Relaxed structures: Pm-3m TaIr3(100) on Fm-3m TiN(100)

5 cells of TaIr3(100) on 8 of TiN(100), with [02-1] along [001]; the film is strained by −2.6% and −2.6% in the plane and +1.9% along its normal. The learned potential PET-MAD placed the film on the substrate, for up to three pairs of terminations. DFT then relaxed up to 6 Å on each side of the interface, with the rest of the substrate held and the rest of the film rigid, and the same atoms of each slab alone.

The interface (45 Ir, 48 N, 15 Ta and 48 Ti atoms), relaxed in r2SCAN+rVV10:
156
Lattice="5.9858 5.9858 0 -5.9858 5.9858 0 0 0 35.84" pbc="T T F"
N -2.991 2.993 6.505
N 0.001 2.993 6.505
N -5.984 5.985 6.505
N -2.992 5.985 6.505
N 0.001 5.985 6.505
N 2.994 5.985 6.505
N -2.992 8.978 6.505
N 0.001 8.978 6.505
Ti -1.496 4.487 6.688
Ti 1.496 4.487 6.688
Ti -4.489 7.48 6.688
Ti -1.496 7.48 6.688
Ti 1.496 7.48 6.688
Ti 4.489 7.48 6.688
Ti -1.496 10.473 6.688
Ti 1.496 10.473 6.688
Ti -0.002 2.991 8.689
Ti 2.991 2.991 8.689
N -1.497 4.488 8.668
N 1.496 4.488 8.668
Ti -2.995 5.984 8.689
Ti -0.002 5.984 8.689
Ti 2.991 5.984 8.689
Ti 5.984 5.984 8.689
N -4.49 7.481 8.668
N -1.497 7.481 8.668
N 1.496 7.481 8.668
N 4.489 7.481 8.668
Ti -0.002 8.977 8.689
Ti 2.991 8.977 8.689
N -1.497 10.473 8.668
N 1.496 10.473 8.668
Ti 1.494 1.496 10.769
N -0.001 2.992 10.798
N 2.992 2.992 10.798
Ti -1.499 4.489 10.769
Ti 1.494 4.489 10.769
Ti 4.487 4.489 10.769
N -2.993 5.984 10.798
N -0.001 5.984 10.798
N 2.992 5.984 10.798
N 5.985 5.984 10.798
Ti -1.499 7.482 10.769
Ti 1.494 7.482 10.769
Ti 4.487 7.482 10.769
N -0.001 8.977 10.798
N 2.992 8.977 10.798
Ti 1.494 10.475 10.769
Ti 0.007 0.008 12.916
N 1.494 1.496 12.888
Ti -0.014 2.998 12.914
N -1.499 4.489 12.887
N 1.494 4.489 12.873
N 4.488 4.489 12.888
Ti -2.987 5.976 12.915
Ti 0.004 5.997 12.914
Ti 3.002 5.979 12.914
N -1.499 7.482 12.922
N 1.494 7.482 12.888
N 4.487 7.482 12.922
Ti -3.001 8.967 12.914
Ti -0.011 8.987 12.916
Ti 2.982 8.97 12.915
N 1.494 10.475 12.863
Ti 1.495 1.515 15.005
Ti -1.48 4.489 15.005
Ti 1.494 4.489 15.037
Ti 4.467 4.491 15.006
Ti 1.492 7.463 15.006
Ti 1.494 10.475 14.992
N -0.004 0.005 15.067
N -0.006 2.99 15.067
N -2.991 5.987 15.067
N -0.006 5.989 15.068
N 2.993 5.989 15.068
Ti -1.5 7.482 15.065
Ti 4.486 7.482 15.065
N -2.993 8.975 15.068
N -0.008 8.978 15.067
N 2.991 8.973 15.067
N 1.493 10.475 16.946
N 1.492 4.489 17
N 1.49 1.497 17.114
N -1.498 4.493 17.112
N 4.486 4.486 17.115
N 1.496 7.481 17.113
Ti -2.978 5.891 17.242
Ti -5.894 6.004 17.239
N -1.5 7.482 17.171
N 4.486 7.482 17.171
Ti 2.895 8.96 17.241
Ti -0.021 9.073 17.24
Ti 2.915 2.928 17.275
Ti -0.068 3.066 17.273
Ti 3.054 5.913 17.275
Ti 0.069 6.05 17.273
Ir -1.509 7.483 19.307
Ir 4.477 7.486 19.306
Ir 0.906 2.707 19.613
Ir -2.702 3.897 19.587
Ir 3.267 3.914 19.613
Ir -0.302 5.068 19.611
Ir -3.91 6.294 19.582
Ir 2.06 6.276 19.611
Ir 0.888 8.675 19.587
Ir -0.321 11.07 19.582
Ta 0.268 0.9 21.443
Ta 1.482 4.492 21.441
Ta -2.109 5.705 21.443
Ta 2.696 8.082 21.445
Ta -0.913 9.264 21.445
Ir -0.918 3.251 21.486
Ir 3.881 5.732 21.486
Ir 0.241 6.89 21.486
Ir -3.263 8.077 21.486
Ir 1.481 10.478 21.474
Ir 0.888 2.693 23.476
Ir -2.708 3.899 23.464
Ir 3.28 3.898 23.477
Ir -0.316 5.085 23.477
Ir -3.912 6.288 23.464
Ir 2.076 6.29 23.477
Ir -1.511 7.484 23.491
Ir 4.475 7.484 23.491
Ir 0.889 8.681 23.464
Ir -0.314 11.07 23.464
Ta 0.285 0.9 25.422
Ta 1.482 4.491 25.422
Ta -2.11 5.688 25.422
Ta 2.679 8.083 25.422
Ta -0.912 9.28 25.422
Ir -0.913 3.295 25.459
Ir 3.876 5.689 25.459
Ir 0.284 6.886 25.459
Ir -3.307 8.083 25.459
Ir 1.481 10.478 25.459
Ir 0.884 2.693 27.441
Ir -2.707 3.89 27.441
Ir 3.279 3.893 27.442
Ir -0.313 5.09 27.442
Ir -3.904 6.287 27.442
Ir 2.081 6.285 27.441
Ir -1.51 7.482 27.441
Ir 4.476 7.484 27.442
Ir 0.885 8.681 27.442
Ir -0.313 11.073 27.441
Ta 0.287 0.9 29.406
Ir -0.91 3.29 29.37
Ta 1.484 4.492 29.406
Ta -2.107 5.689 29.406
Ir 3.878 5.685 29.37
Ir 0.287 6.882 29.37
Ir -3.305 8.079 29.37
Ta 2.681 8.083 29.406
Ta -0.91 9.28 29.406
Ir 1.484 10.473 29.37

The strained slab of Pm-3m TaIr3(100) alone (45 Ir and 15 Ta atoms), relaxed in r2SCAN+rVV10:
60
Lattice="5.9858 5.9858 0 -5.9858 5.9858 0 0 0 23.04" pbc="T T F"
Ir 0.878 2.699 6.6
Ir -2.714 3.896 6.6
Ir 3.272 3.896 6.6
Ir -0.319 5.093 6.6
Ir -3.911 6.29 6.6
Ir 2.075 6.29 6.6
Ir -1.516 7.488 6.6
Ir 4.469 7.487 6.6
Ir 0.878 8.685 6.6
Ir -0.319 11.079 6.6
Ta 0.279 0.903 8.41
Ta 1.477 4.495 8.41
Ta -2.115 5.692 8.41
Ta 2.674 8.086 8.41
Ta -0.918 9.283 8.41
Ir -0.918 3.298 8.524
Ir 3.871 5.692 8.524
Ir 0.279 6.889 8.524
Ir -3.312 8.086 8.524
Ir 1.477 10.481 8.524
Ir 0.878 2.699 10.484
Ir -2.713 3.896 10.484
Ir 3.272 3.896 10.484
Ir -0.319 5.093 10.484
Ir -3.911 6.291 10.484
Ir 2.075 6.29 10.484
Ir -1.516 7.488 10.484
Ir 4.469 7.488 10.484
Ir 0.878 8.685 10.484
Ir -0.319 11.079 10.484
Ta 0.28 0.903 12.436
Ta 1.477 4.495 12.436
Ta -2.115 5.692 12.436
Ta 2.674 8.086 12.436
Ta -0.918 9.283 12.436
Ir -0.918 3.298 12.473
Ir 3.871 5.692 12.473
Ir 0.279 6.889 12.473
Ir -3.312 8.087 12.473
Ir 1.476 10.481 12.473
Ir 0.879 2.697 14.455
Ir -2.712 3.894 14.455
Ir 3.274 3.896 14.456
Ir -0.318 5.093 14.456
Ir -3.909 6.29 14.456
Ir 2.076 6.288 14.455
Ir -1.515 7.485 14.455
Ir 4.471 7.488 14.456
Ir 0.879 8.685 14.456
Ir -0.318 11.077 14.455
Ta 0.282 0.903 16.419
Ir -0.916 3.294 16.384
Ta 1.479 4.495 16.419
Ta -2.112 5.692 16.419
Ir 3.873 5.688 16.384
Ir 0.281 6.885 16.384
Ir -3.31 8.082 16.384
Ta 2.676 8.086 16.419
Ta -0.915 9.284 16.419
Ir 1.479 10.477 16.384

The interface (45 Ir, 48 N, 15 Ta and 48 Ti atoms), relaxed in r2SCAN+rVV10:
156
Lattice="5.9858 5.9858 0 -5.9858 5.9858 0 0 0 35.84" pbc="T T F"
N -2.991 2.993 6.504
N 0.001 2.993 6.504
N -5.984 5.985 6.504
N -2.992 5.985 6.504
N 0.001 5.985 6.504
N 2.994 5.985 6.504
N -2.992 8.978 6.504
N 0.001 8.978 6.504
Ti -1.496 4.487 6.686
Ti 1.496 4.487 6.686
Ti -4.489 7.48 6.686
Ti -1.496 7.48 6.686
Ti 1.496 7.48 6.686
Ti 4.489 7.48 6.686
Ti -1.496 10.473 6.686
Ti 1.496 10.473 6.686
Ti -0.002 2.991 8.687
Ti 2.991 2.991 8.687
N -1.497 4.488 8.667
N 1.496 4.488 8.667
Ti -2.995 5.984 8.687
Ti -0.002 5.984 8.687
Ti 2.991 5.984 8.687
Ti 5.984 5.984 8.687
N -4.49 7.481 8.667
N -1.497 7.481 8.667
N 1.496 7.481 8.667
N 4.489 7.481 8.667
Ti -0.002 8.977 8.687
Ti 2.991 8.977 8.687
N -1.497 10.473 8.667
N 1.496 10.473 8.667
Ti 1.494 1.496 10.767
N -0.001 2.992 10.797
N 2.992 2.992 10.797
Ti -1.499 4.489 10.767
Ti 1.494 4.489 10.767
Ti 4.487 4.489 10.767
N -2.993 5.984 10.797
N -0.001 5.984 10.797
N 2.992 5.984 10.797
N 5.985 5.984 10.797
Ti -1.499 7.482 10.767
Ti 1.494 7.482 10.767
Ti 4.487 7.482 10.767
N -0.001 8.977 10.797
N 2.992 8.977 10.797
Ti 1.494 10.475 10.767
N -1.49 1.495 12.892
N 1.494 1.496 12.861
Ti -2.961 2.986 12.91
Ti 0.005 3.027 12.91
N -1.499 4.489 12.903
N 1.495 4.498 12.892
N 4.487 4.489 12.91
Ti -3.002 5.951 12.91
Ti -0.037 5.993 12.91
Ti 3.01 5.952 12.924
Ti 5.95 5.967 12.924
N -1.508 7.483 12.892
N 1.494 7.482 12.861
Ti -2.962 8.998 12.924
Ti -0.021 9.011 12.924
N 1.493 10.466 12.892
Ti -1.454 1.501 15.026
Ti 1.494 1.496 14.993
N -2.98 2.979 15.026
N 0.011 3.009 15.026
Ti -1.499 4.489 14.994
Ti 1.49 4.534 15.026
N -3.009 5.97 15.026
N -0.018 6 15.026
Ti -1.544 7.478 15.026
Ti 1.494 7.482 14.993
Ti 1.498 10.43 15.026
N 2.973 3.013 15.066
Ti 4.487 4.49 15.058
N 3.011 6.003 15.066
N -0.023 8.962 15.066
N 0.014 11.951 15.066
N 1.494 1.497 16.958
N 1.493 7.482 16.958
Ti -2.874 2.884 17.142
Ti 0.106 3.115 17.142
Ti -3.104 5.864 17.142
Ti -0.125 6.095 17.141
Ti 0.042 0.048 17.214
N -1.346 1.539 17.187
Ti 2.946 2.945 17.213
N -1.499 4.49 17.178
N 1.451 4.642 17.187
Ti 2.942 6.03 17.214
N -1.652 7.441 17.187
Ti 0.045 8.934 17.214
N 1.536 10.322 17.187
N 4.486 4.49 17.293
Ir -1.5 4.491 19.325
Ta 4.485 4.491 19.463
Ta -0.394 2.005 19.611
Ta 0.986 5.598 19.612
Ta -2.607 6.978 19.611
Ta 1.998 9.371 19.611
Ir 2.077 3.216 19.654
Ir -5.08 5.766 19.655
Ir 3.21 6.899 19.654
Ir -0.226 8.07 19.654
Ir -2.114 2.733 21.526
Ir 0.257 3.878 21.526
Ir -3.259 5.105 21.526
Ir -0.887 6.25 21.526
Ir 1.492 1.499 21.582
Ir 2.695 5.076 21.578
Ir 5.07 6.281 21.578
Ir 1.492 7.484 21.582
Ir -2.086 8.687 21.578
Ir 0.289 9.893 21.578
Ir -1.501 4.492 23.545
Ta -0.308 2.098 23.568
Ir 2.086 3.291 23.555
Ta 4.485 4.491 23.583
Ir -5.088 5.692 23.554
Ta 0.892 5.684 23.568
Ta -2.694 6.885 23.568
Ir 3.285 6.89 23.554
Ir -0.301 8.079 23.555
Ta 2.092 9.284 23.568
Ir 1.492 1.499 25.536
Ir -2.099 2.696 25.536
Ir 0.294 3.892 25.535
Ir -3.297 5.089 25.535
Ir 2.689 5.09 25.536
Ir -0.902 6.288 25.536
Ir 5.083 6.287 25.535
Ir 1.492 7.484 25.535
Ir -2.1 8.681 25.535
Ir 0.295 9.879 25.536
Ir 2.091 3.295 27.532
Ir -1.501 4.492 27.532
Ir -5.092 5.689 27.532
Ir 3.288 6.887 27.532
Ir -0.304 8.084 27.532
Ta -0.303 2.097 27.563
Ta 4.485 4.491 27.563
Ta 0.894 5.689 27.563
Ta -2.698 6.886 27.563
Ta 2.091 9.28 27.563
Ir 1.496 1.497 29.415
Ir -2.096 2.695 29.415
Ir 0.298 3.894 29.413
Ir -3.293 5.091 29.413
Ir 2.693 5.089 29.415
Ir -0.899 6.286 29.415
Ir 5.087 6.288 29.413
Ir 1.495 7.485 29.413
Ir -2.096 8.682 29.413
Ir 0.299 9.877 29.415

The strained slab of Pm-3m TaIr3(100) alone (45 Ir and 15 Ta atoms), relaxed in r2SCAN+rVV10:
60
Lattice="5.9858 5.9858 0 -5.9858 5.9858 0 0 0 23.04" pbc="T T F"
Ta -0.308 2.103 6.583
Ir 2.086 3.299 6.648
Ir -1.505 4.496 6.648
Ta 4.481 4.497 6.583
Ir -5.097 5.693 6.648
Ta 0.889 5.694 6.583
Ta -2.702 6.891 6.583
Ir 3.283 6.89 6.648
Ir -0.308 8.087 6.648
Ta 2.086 9.286 6.583
Ir 1.487 1.504 8.573
Ir -2.104 2.701 8.573
Ir 0.29 3.898 8.573
Ir -3.301 5.095 8.573
Ir 2.685 5.095 8.573
Ir -0.907 6.292 8.573
Ir 5.079 6.292 8.573
Ir 1.487 7.489 8.573
Ir -2.104 8.686 8.573
Ir 0.29 9.884 8.573
Ta -0.308 2.102 10.567
Ir 2.086 3.299 10.56
Ir -1.505 4.496 10.56
Ta 4.48 4.496 10.567
Ir -5.097 5.694 10.56
Ta 0.889 5.694 10.567
Ta -2.703 6.891 10.567
Ir 3.283 6.891 10.56
Ir -0.308 8.088 10.56
Ta 2.086 9.285 10.567
Ir 1.488 1.504 12.538
Ir -2.104 2.701 12.538
Ir 0.29 3.897 12.538
Ir -3.302 5.094 12.538
Ir 2.685 5.096 12.538
Ir -0.907 6.293 12.538
Ir 5.079 6.292 12.538
Ir 1.487 7.489 12.538
Ir -2.104 8.686 12.538
Ir 0.291 9.884 12.538
Ir 2.086 3.3 14.535
Ir -1.505 4.497 14.535
Ir -5.097 5.694 14.535
Ir 3.283 6.891 14.535
Ir -0.308 8.089 14.535
Ta -0.308 2.102 14.565
Ta 4.481 4.496 14.565
Ta 0.889 5.694 14.565
Ta -2.702 6.891 14.565
Ta 2.086 9.285 14.565
Ir 1.491 1.502 16.417
Ir -2.1 2.7 16.417
Ir 0.294 3.899 16.415
Ir -3.298 5.096 16.415
Ir 2.688 5.094 16.417
Ir -0.903 6.291 16.417
Ir 5.082 6.293 16.415
Ir 1.491 7.49 16.415
Ir -2.101 8.687 16.415
Ir 0.294 9.883 16.417
